Relaxed structures from a DFT study of interstitial H in ScAl7N8 (Cm)

They can include metastable forms and reference structures, such as a clean host or a free molecule. Learned potentials proposed many of the starting structures, and made any amorphous part.

A periodic cell (Al28HN32Sc4, charge +1), relaxed in r2SCAN:
65
Lattice="-5.0116 6.3218 5.4805 5.0116 6.3218 -5.4805 -5.0257 6.3218 -5.484" pbc="T T T"
Sc -0.015 12.643 -10.955
Al 0.013 11.028 -8.213
N -0.626 9.463 -7.421
Al -2.499 9.463 -7.312
Al -2.422 12.643 -7.3
N -0.506 12.643 -7.295
N -2.95 6.321 -5.471
Al 0.042 6.322 -5.462
N 1.987 6.321 -5.456
N -3.032 9.482 -5.461
Sc -0.018 9.478 -5.482
N 2.058 9.484 -5.472
N -2.994 12.643 -5.494
N -3.031 15.803 -5.461
Al -4.981 9.48 -5.441
Al -4.981 15.804 -5.442
N -0.587 7.798 -4.463
Al -2.483 7.895 -4.533
Al 2.557 7.918 -4.538
N -5.604 8 -4.488
N -5.592 11.002 -4.515
Al -2.481 11.083 -4.535
N -0.595 11.152 -4.49
Al -2.481 14.202 -4.535
N -5.593 14.283 -4.516
N -5.602 17.285 -4.489
H -0.94 6.297 -3.113
Al 0.1 4.632 -2.739
N -3.09 4.72 -2.716
N 1.965 4.747 -2.709
Al -4.999 7.936 -2.732
N -3.09 7.922 -2.717
N 1.962 7.893 -2.709
Al 0.093 8.004 -2.743
Al -4.982 11.059 -2.742
N -3.079 11.052 -2.723
Al 0.03 11.097 -2.73
Al -4.982 14.225 -2.742
N -3.078 14.234 -2.723
N -0.697 6.32 -2.091
N -5.638 9.5 -1.939
N -0.626 12.642 -1.925
N -0.523 3.137 -1.802
Al -2.448 3.15 -1.817
Al -2.661 6.322 -1.813
Al -7.512 9.499 -1.833
Al -2.448 9.491 -1.817
N -0.524 9.502 -1.803
Al -7.455 12.642 -1.817
N -5.539 12.642 -1.817
Al -2.507 12.643 -1.838
Sc -0.039 6.32 -0.08
Al -4.992 6.321 0.048
N -3.028 6.321 0.036
Sc -5.031 9.488 0
N -2.955 9.48 0.009
Al -2.453 11.045 0.942
Al -7.497 11.069 0.948
Al -2.46 4.721 0.957
N -5.606 7.812 0.991
Al -2.46 7.921 0.957
N -5.599 11.17 1.023
N -3.072 4.757 2.762
Al -4.981 7.865 2.751
N -3.072 7.885 2.762

A periodic cell (Al28HN32Sc4, charge -1), relaxed in r2SCAN:
65
Lattice="-5.0116 6.3218 5.4805 5.0116 6.3218 -5.4805 -5.0257 6.3218 -5.484" pbc="T T T"
Al 0.014 11.049 -8.239
N -0.621 9.475 -7.452
Al -2.501 9.469 -7.342
Al -2.441 12.635 -7.301
N -0.526 12.632 -7.28
Al -2.512 15.791 -7.315
N 1.963 6.309 -5.47
Al -4.954 9.344 -5.532
N -2.958 9.505 -5.463
Sc -0.045 9.474 -5.499
N 2.026 9.463 -5.493
N -2.945 12.638 -5.477
Al -4.984 15.801 -5.461
N -3.028 15.786 -5.46
Al -2.461 7.871 -4.559
N -0.576 7.791 -4.497
Al 2.513 7.905 -4.527
N -5.59 10.897 -4.527
Al -2.45 11.08 -4.531
N -0.568 11.147 -4.494
Al -2.445 14.195 -4.521
N -5.581 14.287 -4.532
N -5.596 17.29 -4.513
N -5.677 7.979 -4.422
Al 0.023 4.771 -2.752
Al -4.999 11.005 -2.76
Al -4.995 14.228 -2.763
N -3.1 4.732 -2.741
N 1.943 4.752 -2.732
Al -5.003 7.908 -2.717
N -3.086 7.907 -2.739
Al 0.025 7.876 -2.734
N 1.922 7.877 -2.705
N -3.098 11.028 -2.735
Al 0.032 11.062 -2.738
N -3.093 14.227 -2.727
N -0.684 12.575 -1.967
N -0.587 3.237 -1.875
Al -2.513 6.311 -1.857
N -0.633 6.324 -1.946
N -5.643 9.469 -1.906
N -5.531 12.624 -1.853
Al -2.536 12.622 -1.85
Al -2.466 3.167 -1.839
Al -2.44 9.474 -1.839
N -0.522 9.468 -1.832
Al -7.448 12.639 -1.839
H 0.674 1.585 -0.902
Sc 0.009 0.065 -0.043
N -3.013 6.3 0.004
Sc 0.004 6.268 -0.01
Sc -5.007 9.455 0.031
N -2.932 9.471 -0.015
N -7.918 12.604 -0.004
Al -4.995 12.627 0.006
Al -4.97 6.321 0.055
Al -2.446 4.688 0.928
Al -2.436 7.9 0.914
Al -2.443 11.044 0.93
Al -7.473 11.059 0.94
N -5.573 7.795 1.045
N -5.589 11.147 0.972
N -3.015 7.879 2.703
N -3.064 4.737 2.75
Al -4.947 7.876 2.881

A periodic cell (Al28HN32Sc4, atomic moments summing to 0.7 μB), relaxed in r2SCAN:
65
Lattice="-5.0116 6.3218 5.4805 5.0116 6.3218 -5.4805 -5.0257 6.3218 -5.484" pbc="T T T"
Al 0.021 11.036 -8.222
N -0.628 9.471 -7.433
Al -2.504 9.478 -7.339
Al -2.445 12.633 -7.311
N -0.528 12.63 -7.303
Al -2.517 15.791 -7.326
H -4.146 7.893 -6.389
Al 0.025 6.308 -5.463
N 1.976 6.307 -5.469
Al -4.99 9.438 -5.474
N -3.008 9.484 -5.469
Sc -0.02 9.472 -5.489
N 2.052 9.467 -5.487
N -2.953 12.633 -5.487
Al -4.989 15.79 -5.464
N -3.036 15.788 -5.468
N -0.581 7.795 -4.497
Al -2.461 7.872 -4.541
Al 2.53 7.903 -4.536
N -5.634 7.98 -4.471
N -5.602 10.941 -4.507
Al -2.461 11.079 -4.535
N -0.582 11.145 -4.495
Al -2.464 14.194 -4.538
N -5.601 14.298 -4.509
N -5.608 17.273 -4.499
N -3.087 4.718 -2.733
N 1.937 4.746 -2.73
Al 0.026 4.759 -2.744
Al -4.993 7.907 -2.73
N -3.082 7.904 -2.733
Al 0.028 7.872 -2.736
N 1.933 7.876 -2.721
Al -4.992 11.023 -2.746
N -3.086 11.033 -2.732
Al 0.031 11.064 -2.737
Al -4.991 14.229 -2.749
N -3.085 14.226 -2.731
N -0.652 12.611 -1.952
Al -2.512 6.308 -1.852
N -0.63 6.314 -1.943
N -5.646 9.47 -1.934
Al -2.454 3.151 -1.832
N -0.546 3.176 -1.847
Al -2.439 9.472 -1.835
N -0.522 9.469 -1.83
Al -7.447 12.628 -1.838
N -5.534 12.629 -1.837
Al -2.527 12.629 -1.849
Al -4.981 6.312 0.029
N -3.027 6.304 0.007
Sc -0.002 6.297 -0.007
Sc -5.021 9.467 0.002
N -2.947 9.47 -0.012
N -7.952 12.622 -0.008
Sc -0.017 12.643 -0.01
Al -2.459 4.707 0.935
Al -2.455 7.903 0.918
Al -2.463 11.034 0.936
Al -7.483 11.056 0.942
N -5.592 7.796 0.997
N -5.601 11.146 0.979
N -3.049 7.878 2.732
N -3.071 4.742 2.751
Al -4.981 7.868 2.772

A periodic cell (Al28HN32Sc4, charge +1), relaxed in r2SCAN:
65
Lattice="-5.0116 6.3218 5.4805 5.0116 6.3218 -5.4805 -5.0257 6.3218 -5.484" pbc="T T T"
Al 0.027 11.037 -8.236
N -0.633 9.451 -7.461
Al -2.531 9.466 -7.341
Al -2.461 12.631 -7.337
N -0.541 12.629 -7.337
Al -4.905 15.861 -5.594
Al -4.99 9.475 -5.485
N -3.04 9.47 -5.493
Sc -0.021 9.469 -5.505
N 2.055 9.466 -5.513
N -2.997 12.645 -5.505
Al 0.011 12.618 -5.499
N -3.007 15.787 -5.507
Al -2.478 7.871 -4.567
Al 2.545 7.902 -4.568
Al -2.489 11.066 -4.567
Al -2.443 14.19 -4.565
N -0.595 7.792 -4.524
N -5.61 7.988 -4.527
N -5.599 10.991 -4.543
N -0.606 11.147 -4.533
N -5.672 14.428 -4.452
N -5.608 17.236 -4.528
H -5.959 15.325 -4.014
N -3.081 4.709 -2.752
Al -4.989 7.904 -2.769
N -3.08 7.894 -2.753
Al 0.032 7.861 -2.774
N 1.935 7.871 -2.757
Al -4.981 11.022 -2.772
N -3.08 11.031 -2.753
Al 0.027 11.079 -2.782
N -3.062 14.214 -2.755
Al 0.033 4.743 -2.748
N 1.941 4.736 -2.747
Al -4.935 14.183 -2.655
N -5.645 9.469 -1.986
N -0.624 12.624 -1.958
Al -2.511 6.304 -1.88
N -0.616 6.309 -1.93
Al -7.518 9.466 -1.902
Al -2.448 9.46 -1.856
N -0.523 9.468 -1.879
Al -7.468 12.62 -1.851
Al -2.501 12.611 -1.864
N -0.521 3.146 -1.847
Al -2.431 3.15 -1.849
N -5.545 12.605 -1.842
N -3.036 6.292 -0.022
Sc -0.043 6.375 0.006
Sc -5.05 9.484 -0.042
N -2.972 9.459 -0.028
N -7.981 12.624 -0.031
Al -4.982 12.624 0.014
N -3.029 12.624 -0.012
Sc -0.016 12.629 -0.017
Al -2.464 4.701 0.91
Al -2.624 7.87 0.902
Al -2.484 11.034 0.914
Al -7.477 11.076 0.923
N -5.572 7.792 0.957
N -5.601 11.146 0.975
N -3.075 4.74 2.717
Al -4.993 7.868 2.736
N -3.081 7.868 2.731

A periodic cell (Al56HN64Sc8, charge +1), relaxed in r2SCAN:
129
Lattice="-10.0372 -6.3218 -0.0035 10.0372 -6.3218 0.0035 0.0141 -6.3218 10.9645" pbc="T T T"
N -2.965 -9.479 -0.001
Al 0.034 -9.481 0.026
N 1.991 -9.478 0.015
N -7.972 -6.322 0.004
Al -4.972 -6.321 0.016
N -3.031 -6.322 0.022
Sc 0.003 -6.322 0
N 2.075 -6.322 0.004
Al 5.055 -6.322 0.028
N 7.006 -6.322 0.019
N -2.964 -3.165 -0.001
Al 0.034 -3.162 0.026
N 1.991 -3.165 0.015
Al 2.533 -11.066 0.937
Al -2.47 -11.047 0.941
Al -7.506 -7.899 0.934
Al -2.454 -7.92 0.938
Al 2.557 -7.885 0.95
Al 7.567 -7.918 0.944
Al -2.454 -4.724 0.938
N -0.586 -10.966 0.987
N -0.578 -7.996 0.991
N -5.606 -7.798 1.012
N 4.444 -7.813 0.992
N -5.606 -4.843 1.009
Al 2.557 -4.758 0.95
N 4.444 -4.829 0.991
N -0.578 -4.647 0.992
N -0.585 -1.677 0.986
H -5.956 -6.337 2.389
Al 0.019 -11.033 2.743
Al 5.109 -10.958 2.732
Al -4.925 -8.012 2.731
Al 0.019 -1.611 2.743
N -3.068 -11.079 2.759
N 1.932 -11.043 2.757
N -8.105 -7.923 2.754
N -3.063 -7.895 2.764
Al 0.037 -7.92 2.751
N 1.944 -7.914 2.76
Al 5.061 -7.867 2.751
N 6.969 -7.888 2.763
Al 5.061 -4.778 2.751
N -3.065 -4.75 2.763
Al 0.038 -4.723 2.751
N 1.945 -4.73 2.76
N -5.712 -6.322 3.4
N -0.617 -9.48 3.554
Al 2.515 -6.322 3.648
N 4.398 -6.322 3.553
N -0.618 -3.164 3.553
Al -2.427 -12.644 3.664
N -0.498 -12.644 3.666
Al 2.354 -12.643 3.665
Al -7.464 -9.493 3.662
N -5.538 -9.503 3.675
Al -2.489 -9.496 3.655
Al 2.573 -9.473 3.665
N 4.499 -9.465 3.678
Al 7.547 -9.471 3.658
Al -2.419 -6.322 3.661
N -0.516 -6.322 3.667
Sc -5.057 -6.322 5.41
N -2.939 -12.644 5.485
Al 0.019 -12.643 5.529
N 1.992 -12.643 5.511
N -7.961 -9.483 5.484
Al -4.971 -9.49 5.523
N -3.026 -9.484 5.501
Sc 0.001 -9.479 5.49
N 2.077 -9.483 5.487
Al 5.066 -9.476 5.526
N 7.011 -9.482 5.504
Sc 10.038 -9.486 5.494
N -2.996 -6.322 5.467
Al 0.046 -6.322 5.516
N 1.996 -6.322 5.503
Sc 5.024 -6.322 5.487
Al -2.458 -14.21 6.435
Al 2.554 -14.245 6.438
Al -7.476 -11.052 6.43
Al -2.458 -11.077 6.435
Al 7.565 -11.082 6.43
Al 2.555 -11.042 6.438
N 4.45 -10.999 6.448
N -5.588 -7.967 6.445
Al -2.472 -7.884 6.427
Al 2.562 -7.914 6.434
N -0.576 -14.133 6.478
N -0.576 -11.153 6.478
N -5.593 -10.968 6.475
N 4.445 -7.998 6.478
N -0.589 -7.802 6.47
N -0.589 -4.841 6.469
Al -4.978 -14.244 8.231
N -3.072 -14.237 8.243
Al 0.039 -14.206 8.236
N 1.95 -14.209 8.241
N -8.094 -11.08 8.237
N -3.072 -11.051 8.244
Al 0.039 -11.081 8.236
N 1.95 -11.079 8.241
Al 5.059 -11.056 8.224
Al -4.978 -11.044 8.232
N 6.962 -11.05 8.24
Al -4.978 -7.91 8.221
N -3.075 -7.917 8.236
Al 0.032 -7.881 8.23
N 1.943 -7.886 8.241
Al 0.032 -4.762 8.23
N -0.615 -12.644 9.033
N -5.64 -9.475 9.013
N 4.397 -9.491 9.017
N -0.623 -6.322 9.03
Al -2.428 -15.805 9.138
N -0.511 -15.805 9.146
Al 2.512 -15.806 9.119
Al -7.45 -12.644 9.139
N -5.53 -12.644 9.15
Al -2.496 -12.644 9.124
Al 2.591 -12.644 9.144
N 4.507 -12.644 9.146
Al 7.533 -12.644 9.126
Al -2.428 -9.482 9.138
N -0.511 -9.482 9.146
Al 2.512 -9.482 9.119
Sc 5.017 -15.803 10.95
Sc 10.038 -12.643 10.965
Sc 5.016 -9.482 10.951

A periodic cell (Al56HN64Sc8, charge -1), relaxed in r2SCAN:
129
Lattice="-10.0372 -6.3218 -0.0035 10.0372 -6.3218 0.0035 0.0141 -6.3218 10.9645" pbc="T T T"
Sc 0.001 -12.639 0.003
N -2.952 -9.482 0.001
Al 0.034 -9.483 0.035
N 1.989 -9.486 0.027
Sc 5.009 -9.497 0.03
N -7.964 -6.317 0.004
N -3.031 -6.322 0.015
N 2.06 -6.319 0.002
Al 5.047 -6.318 0.026
N 7.001 -6.317 0.019
Al 0.032 -3.156 0.027
N 1.981 -3.157 0.021
Sc 5.014 -3.16 0.004
Al -4.987 -6.31 0.053
Al -2.469 -11.047 0.945
Al -7.482 -7.887 0.947
Al -2.473 -7.913 0.948
Al 2.552 -7.882 0.949
Al 7.566 -7.914 0.948
Al 2.549 -4.753 0.949
Al -2.458 -4.724 0.934
Al 2.577 -11.08 0.973
N -0.589 -10.969 0.99
N -0.591 -7.996 0.989
N -5.601 -7.816 0.983
N 4.432 -7.795 0.977
N -5.58 -4.836 1.047
N 4.433 -4.833 0.992
N -0.57 -4.645 0.978
N -0.588 -1.669 0.986
N -8.115 -7.925 2.748
Al -5.002 -7.888 2.75
Al 0.02 -7.912 2.748
N 1.915 -7.899 2.748
Al 5.034 -7.862 2.738
N -3.023 -4.75 2.72
Al 0.027 -4.721 2.747
Al 0.027 -1.597 2.746
Al -4.996 -11.074 2.751
N -3.086 -11.074 2.754
Al 0.021 -11.041 2.752
N 1.918 -11.046 2.764
N -3.086 -7.883 2.759
N 6.955 -7.882 2.758
N 1.936 -4.724 2.757
Al 5.085 -11.074 2.897
N -0.638 -9.477 3.541
N -5.707 -6.376 3.519
N 4.387 -6.304 3.546
N -0.613 -3.155 3.541
Al 2.486 -12.652 3.643
Al -2.52 -9.477 3.643
Al 7.542 -9.485 3.644
N 4.429 -9.39 3.613
Al 2.504 -6.319 3.641
Al -2.444 -12.641 3.659
N -0.528 -12.642 3.666
Al -7.462 -9.481 3.659
N -5.542 -9.488 3.665
Al 2.559 -9.463 3.65
Al -2.435 -6.307 3.667
N -0.514 -6.319 3.666
H 5.655 -11.043 4.585
Sc 5.032 -12.566 5.448
Al 5.096 -9.616 5.439
N -2.949 -12.641 5.482
Al 0.034 -12.641 5.518
N 1.971 -12.646 5.504
N -7.97 -9.484 5.484
Al -4.986 -9.474 5.518
N -3.026 -9.486 5.501
Sc -0.015 -9.487 5.481
N 2.045 -9.491 5.48
N 7.089 -9.454 5.516
Sc 10.023 -9.475 5.49
Sc 5.011 -6.355 5.484
N -2.899 -6.349 5.499
Al 0.041 -6.33 5.517
N 2.001 -6.333 5.503
Al -2.452 -14.2 6.436
Al 2.575 -14.234 6.428
Al -7.476 -11.053 6.426
Al -2.472 -11.079 6.428
Al 2.531 -11.053 6.447
Al 7.592 -11.082 6.422
N 4.466 -8.052 6.448
Al -2.458 -7.893 6.436
Al 2.583 -7.941 6.423
N -0.569 -14.119 6.485
N -0.589 -11.157 6.479
N -5.591 -10.983 6.471
N -5.586 -7.99 6.47
N -0.568 -7.818 6.482
N -0.555 -4.838 6.478
N 4.372 -10.974 6.552
N -3.069 -14.24 8.245
Al 0.047 -14.202 8.236
N 1.954 -14.211 8.248
Al -9.988 -11.082 8.231
N -8.08 -11.08 8.244
Al 0.023 -11.081 8.24
Al -4.982 -11.047 8.234
N -3.072 -11.048 8.242
Al 5.049 -11.047 8.248
N 6.968 -11.048 8.243
Al -4.983 -7.92 8.224
N -3.07 -7.916 8.246
Al 0.048 -7.886 8.233
N 1.957 -7.891 8.242
Al 5.057 -7.937 8.215
N 1.92 -11.078 8.262
N -0.628 -12.646 9.034
N -5.628 -9.487 9.043
N 4.4 -9.48 9.048
N -0.611 -6.322 9.033
Al -2.427 -15.806 9.14
N -0.506 -15.805 9.148
Al 2.528 -15.806 9.133
N -5.523 -12.65 9.149
Al -7.436 -12.647 9.143
Al -2.512 -12.647 9.127
Al 2.59 -12.641 9.145
Al 7.538 -12.642 9.125
Al -2.437 -9.478 9.144
N -0.519 -9.478 9.149
Al 2.519 -9.486 9.131
N 4.505 -12.647 9.158
Sc 0.006 -12.646 10.962
N -2.939 -9.478 10.962

A periodic cell (Al56HN64Sc8, atomic moments summing to 0.7 μB), relaxed in r2SCAN:
129
Lattice="-10.0372 -6.3218 -0.0035 10.0372 -6.3218 0.0035 0.0141 -6.3218 10.9645" pbc="T T T"
Al 0.036 -9.483 0.031
N 1.99 -9.484 0.02
Sc 5.013 -9.483 0.008
N -7.967 -6.321 -0.001
Al -4.984 -6.321 0.031
N -3.03 -6.32 0.015
N 2.068 -6.321 0.001
Al 5.053 -6.319 0.03
N 7.006 -6.318 0.018
Al 0.038 -3.158 0.028
N 1.989 -3.158 0.016
Al -2.466 -11.046 0.943
Al -7.482 -7.887 0.945
Al -2.466 -7.915 0.943
Al 2.555 -7.886 0.947
Al 7.572 -7.913 0.943
Al 2.554 -4.754 0.947
Al -2.46 -4.724 0.931
Al 2.558 -11.078 0.954
N -0.584 -10.969 0.988
N -0.583 -7.995 0.987
N -5.599 -7.811 0.983
N 4.438 -7.803 0.988
N -5.595 -4.835 0.996
N 4.437 -4.833 0.99
N -0.578 -4.646 0.985
N -0.582 -1.671 0.986
Al -4.987 -11.078 2.747
Al 0.027 -11.042 2.748
Al -10.004 -7.918 2.742
Al -4.992 -7.888 2.744
Al 0.03 -7.917 2.747
Al 5.049 -7.876 2.746
N -3.056 -4.75 2.741
Al 0.035 -4.721 2.747
N -3.078 -11.075 2.754
N 1.933 -11.048 2.761
N -8.101 -7.919 2.753
N -3.081 -7.882 2.755
N 1.934 -7.912 2.754
N 6.961 -7.883 2.755
Al -4.987 -4.76 2.771
N 1.942 -4.726 2.758
N -0.629 -9.479 3.543
N -5.663 -6.339 3.536
N 4.395 -6.317 3.544
N -0.615 -3.157 3.545
Al 2.499 -12.646 3.64
Al -2.512 -9.479 3.639
N 4.479 -9.456 3.649
Al 7.547 -9.47 3.636
Al 2.512 -6.321 3.64
Al -2.436 -12.64 3.656
N -0.519 -12.642 3.664
Al -7.454 -9.482 3.655
N -5.537 -9.483 3.661
Al 2.573 -9.477 3.653
Al -2.428 -6.322 3.657
N -0.514 -6.319 3.664
H 5.892 -11.043 4.581
N -2.943 -12.64 5.48
Al 0.041 -12.641 5.513
N 1.991 -12.644 5.5
Sc 5.007 -12.641 5.483
N -7.964 -9.485 5.48
Al -4.979 -9.487 5.508
N -3.024 -9.484 5.497
Sc -0.004 -9.481 5.479
N 2.064 -9.486 5.479
Al 5.06 -9.505 5.502
N 7.041 -9.467 5.504
Sc 10.037 -9.479 5.486
N -2.929 -6.328 5.488
Al 0.048 -6.323 5.512
N 2 -6.326 5.5
Sc 5.019 -6.33 5.478
Al -2.451 -14.197 6.433
Al 2.559 -14.24 6.431
Al -7.474 -11.051 6.426
Al -2.46 -11.076 6.428
Al 7.595 -11.075 6.434
Al 2.548 -11.048 6.434
Al -2.46 -7.896 6.433
Al 2.566 -7.925 6.426
N -0.57 -14.125 6.476
N -0.576 -11.155 6.473
N -5.591 -10.975 6.47
N 4.421 -10.97 6.495
N -5.596 -8.008 6.477
N 4.451 -8.005 6.469
N -0.577 -7.807 6.473
N -0.562 -4.836 6.474
N -3.069 -14.238 8.238
Al 0.042 -14.205 8.235
N 1.95 -14.21 8.244
Al -9.991 -11.08 8.231
N -8.084 -11.078 8.238
Al 0.035 -11.08 8.235
N 1.94 -11.078 8.244
Al -4.978 -11.045 8.231
N -3.068 -11.048 8.239
Al 5.056 -11.045 8.238
N 6.968 -11.048 8.24
Al -4.98 -7.919 8.236
N -3.072 -7.916 8.24
Al 0.042 -7.883 8.231
N 1.951 -7.889 8.239
Al 5.059 -7.925 8.232
N -0.621 -12.644 9.028
N -5.633 -9.485 9.031
N 4.402 -9.483 9.034
N -0.617 -6.32 9.027
Al -2.427 -15.803 9.139
N -0.509 -15.804 9.147
Al 2.52 -15.805 9.127
Al -7.444 -12.646 9.138
N -5.527 -12.645 9.144
Al -2.504 -12.644 9.123
Al 2.592 -12.641 9.142
Al 7.537 -12.644 9.126
Al -2.43 -9.48 9.14
N -0.513 -9.479 9.146
Al 2.519 -9.485 9.124
N 4.508 -12.642 9.151
N -2.936 -15.803 10.962
Sc 0.012 -12.644 10.96
Sc 10.049 -12.64 10.965
N -2.937 -9.48 10.961
Sc 5.029 -9.482 10.963

A periodic cell (Al28HN32Sc4, charge -1), relaxed in r2SCAN:
65
Lattice="-5.0116 6.3218 5.4805 5.0116 6.3218 -5.4805 -5.0257 6.3218 -5.484" pbc="T T T"
Sc -0.013 12.627 -10.95
Al -0.024 11.052 -8.224
N -0.671 9.483 -7.43
Al -2.547 15.805 -7.354
Al -2.549 9.483 -7.312
N -0.561 12.648 -7.308
Al -2.468 12.666 -7.291
N -3.125 15.805 -5.56
N 1.979 6.331 -5.471
Al 0.031 6.361 -5.472
Sc 0.02 9.483 -5.517
N 2.094 9.483 -5.539
Sc -5.025 12.66 -5.469
N -2.956 12.679 -5.461
Al -4.992 9.483 -5.438
N -3.047 9.483 -5.45
Al 2.553 7.927 -4.566
N -0.595 7.841 -4.506
Al -2.478 7.876 -4.539
N -5.604 7.99 -4.483
N -5.604 10.976 -4.483
Al -2.478 11.09 -4.539
N -0.595 11.125 -4.506
N -5.656 14.325 -4.503
Al -2.444 14.306 -4.483
N -5.656 17.284 -4.503
N 1.919 7.891 -2.756
N -3.153 4.788 -2.697
Al 0.027 4.773 -2.729
N 1.932 4.769 -2.707
Al -5.005 7.923 -2.719
N -3.098 7.922 -2.723
Al 0.008 7.892 -2.745
Al -5.005 11.043 -2.719
N -3.098 11.044 -2.723
Al 0.008 11.073 -2.745
Al -5.035 14.235 -2.743
N -3.153 14.179 -2.697
Al -2.407 3.161 -1.964
N -0.636 6.335 -1.927
N -5.664 9.483 -1.914
N -0.635 12.631 -1.927
N -0.47 3.161 -1.792
Al -2.525 6.333 -1.839
Al -2.483 9.483 -1.817
N -0.573 9.483 -1.837
Al -7.479 12.622 -1.81
N -5.572 12.64 -1.827
Al -2.524 12.633 -1.84
Al -4.981 6.283 0.008
N -3.033 6.313 0.01
N -3.016 9.483 0.007
Al -0.009 9.483 0.006
N -7.967 12.61 0.02
Sc -5.111 9.483 0.067
Al -2.459 4.717 0.915
Al -2.511 7.914 0.946
Al -2.511 11.052 0.946
N -5.554 7.722 0.982
Al -7.456 10.98 0.999
N -5.554 11.244 0.983
H -6.778 9.483 1.779
N -3.092 4.753 2.725
Al -4.984 7.871 2.751
N -3.08 7.875 2.774

A periodic cell (Al28HN32Sc4, charge +1), relaxed in HSE06:
65
Lattice="-5.0116 6.3218 5.4805 5.0116 6.3218 -5.4805 -5.0257 6.3218 -5.484" pbc="T T T"
Al 0.01 11.028 -8.215
N -0.625 9.464 -7.416
Al -2.501 9.463 -7.314
Al -2.422 12.643 -7.301
N -0.508 12.643 -7.296
Sc -5.024 6.321 -5.476
N -2.953 6.321 -5.47
Al 0.044 6.322 -5.461
N 1.988 6.321 -5.457
N -3.03 9.482 -5.463
Sc -0.016 9.483 -5.486
N 2.053 9.482 -5.472
N -2.997 12.643 -5.495
N -3.03 15.804 -5.463
Al -4.981 9.478 -5.443
Al -4.981 15.807 -5.444
N -0.582 7.806 -4.469
Al -2.482 7.896 -4.534
Al 2.559 7.917 -4.538
N -5.6 7.994 -4.493
N -5.593 11 -4.518
Al -2.482 11.082 -4.535
N -0.593 11.149 -4.493
Al -2.482 14.203 -4.534
N -5.593 14.284 -4.519
N -5.6 17.291 -4.494
H -0.931 6.303 -3.078
Al 0.096 4.633 -2.742
N -3.091 4.721 -2.718
N 1.96 4.747 -2.71
Al -5.001 7.936 -2.734
N -3.09 7.921 -2.718
N 1.958 7.893 -2.71
Al 0.09 8.003 -2.745
Al -4.984 11.059 -2.741
N -3.079 11.05 -2.723
Al 0.027 11.098 -2.73
Al -4.984 14.226 -2.742
N -3.079 14.235 -2.723
N -0.688 6.32 -2.067
N -5.637 9.499 -1.935
N -0.624 12.642 -1.919
N -0.522 3.141 -1.806
Al -2.448 3.152 -1.818
Al -2.665 6.321 -1.815
Al -7.514 9.499 -1.834
Al -2.448 9.49 -1.818
N -0.522 9.498 -1.807
Al -7.454 12.642 -1.819
N -5.539 12.642 -1.815
Al -2.51 12.642 -1.841
Sc -0.034 6.32 -0.057
Al -4.993 6.321 0.047
N -3.026 6.321 0.032
Sc -5.03 9.483 -0.004
N -2.96 9.481 0.009
Al -2.453 11.046 0.941
Al -7.495 11.068 0.947
Al -2.463 4.721 0.956
N -5.604 7.816 0.987
Al -2.463 7.921 0.956
N -5.595 11.162 1.016
N -3.073 4.756 2.761
Al -4.984 7.864 2.751
N -3.072 7.885 2.761

A periodic cell (Al28HN32Sc4, net moment 1 μB), relaxed in HSE06:
65
Lattice="-5.0116 6.3218 5.4805 5.0116 6.3218 -5.4805 -5.0257 6.3218 -5.484" pbc="T T T"
Al 0.021 11.034 -8.224
N -0.623 9.471 -7.424
Al -2.502 9.481 -7.341
Al -2.445 12.633 -7.31
N -0.529 12.629 -7.305
Al -2.519 15.79 -7.328
H -4.121 7.905 -6.395
Al 0.027 6.307 -5.461
N 1.98 6.308 -5.469
Al -4.995 9.452 -5.467
N -3.011 9.479 -5.471
Sc -0.018 9.471 -5.489
N 2.048 9.467 -5.489
N -2.959 12.632 -5.486
Al -4.991 15.789 -5.461
N -3.036 15.792 -5.471
N -0.576 7.799 -4.5
Al -2.457 7.873 -4.537
Al 2.535 7.904 -4.536
N -5.625 7.975 -4.482
N -5.604 10.953 -4.506
Al -2.465 11.076 -4.537
N -0.582 11.139 -4.501
Al -2.469 14.197 -4.54
N -5.601 14.293 -4.51
N -5.605 17.277 -4.502
N -3.085 4.719 -2.734
N 1.937 4.746 -2.731
Al 0.024 4.756 -2.743
Al -4.995 7.908 -2.733
N -3.083 7.903 -2.732
Al 0.026 7.87 -2.734
N 1.933 7.875 -2.723
Al -4.993 11.023 -2.743
N -3.085 11.033 -2.733
Al 0.027 11.065 -2.74
Al -4.992 14.23 -2.747
N -3.084 14.224 -2.731
N -0.627 6.311 -1.936
N -5.645 9.469 -1.929
N -0.644 12.615 -1.943
Al -2.451 3.151 -1.835
N -0.542 3.17 -1.842
Al -2.513 6.309 -1.849
Al -2.44 9.471 -1.834
N -0.523 9.469 -1.829
Al -7.446 12.625 -1.838
N -5.534 12.629 -1.834
Al -2.524 12.628 -1.849
Al -4.982 6.308 0.027
N -3.027 6.307 0.009
Sc -0.001 6.299 -0.007
Sc -5.021 9.469 -0.001
N -2.954 9.469 -0.01
N -7.962 12.627 -0.007
Sc -0.019 12.631 -0.005
Al -2.464 4.707 0.937
Al -2.457 7.903 0.924
Al -2.463 11.034 0.937
Al -7.482 11.058 0.94
N -5.595 7.8 0.983
N -5.598 11.14 0.976
N -3.056 7.878 2.738
N -3.073 4.742 2.753
Al -4.989 7.868 2.757
